Relaxed structures from a DFT study of the reaction NH3* + F* → NH2* + HF* on Mo(110) precovered with 10.7 F per nm²

They can include metastable forms and reference structures, such as a clean host or a free molecule. Learned potentials proposed many of the starting structures, and made any amorphous part.

A slab (F12Mo64), relaxed in rev-vdW-DF2 with the first 32 atoms held:
76
Lattice="10.9074 0 0 -3.6358 10.2836 0 0 0 22.5" pbc="T T F"
Mo 0 0 6
Mo 2.727 0 6
Mo 5.454 0 6
Mo 8.181 0 6
Mo -0.909 2.571 6
Mo 1.818 2.571 6
Mo 4.545 2.571 6
Mo 7.272 2.571 6
Mo -1.818 5.142 6
Mo 0.909 5.142 6
Mo 3.636 5.142 6
Mo 6.363 5.142 6
Mo -2.727 7.713 6
Mo 0 7.713 6
Mo 2.727 7.713 6
Mo 5.454 7.713 6
Mo 0.909 1.285 8.226
Mo 3.636 1.285 8.226
Mo 6.363 1.285 8.226
Mo 9.089 1.285 8.226
Mo 0 3.856 8.226
Mo 2.727 3.856 8.226
Mo 5.454 3.856 8.226
Mo 8.181 3.856 8.226
Mo -0.909 6.427 8.226
Mo 1.818 6.427 8.226
Mo 4.545 6.427 8.226
Mo 7.272 6.427 8.226
Mo -1.818 8.998 8.226
Mo 0.909 8.998 8.226
Mo 3.636 8.998 8.226
Mo 6.363 8.998 8.226
Mo 0.018 0.005 10.431
Mo 2.73 0 10.42
Mo 5.462 0.009 10.436
Mo 8.199 0.013 10.444
Mo 0.92 5.138 10.415
Mo 6.375 5.139 10.417
Mo 4.564 2.55 10.504
Mo -0.906 2.571 10.485
Mo 1.833 2.57 10.472
Mo 7.285 2.571 10.544
Mo 3.655 5.142 10.469
Mo -1.79 5.164 10.459
Mo -2.711 7.704 10.507
Mo 0.013 7.713 10.499
Mo 2.738 7.703 10.489
Mo 5.481 7.696 10.475
Mo 1.04 1.185 12.604
Mo 0.007 3.849 12.641
Mo 2.634 3.818 12.614
Mo 5.476 3.903 12.65
Mo 8.133 3.873 12.612
Mo 1.844 6.32 12.639
Mo 0.845 9.004 12.589
Mo 3.58 8.971 12.593
Mo 6.305 9.041 12.635
Mo 9.172 1.105 12.706
Mo 3.75 1.202 12.671
Mo -0.739 6.245 12.691
Mo 4.772 6.285 12.677
Mo 7.327 6.356 12.658
Mo -1.868 9.085 12.661
Mo 6.43 1.043 12.782
F 9.47 3.014 14.02
F 3.983 3.079 14.038
F 2.119 8.103 14.025
F 1.193 2.917 14.137
F 3.218 5.708 14.139
F 4.845 8.128 14.073
F -0.574 8.18 14.068
F 7.588 8.179 14.061
F 6.758 3.303 14.162
F 8.708 5.883 14.23
F 5.035 0.813 14.34
F 7.879 0.925 14.343
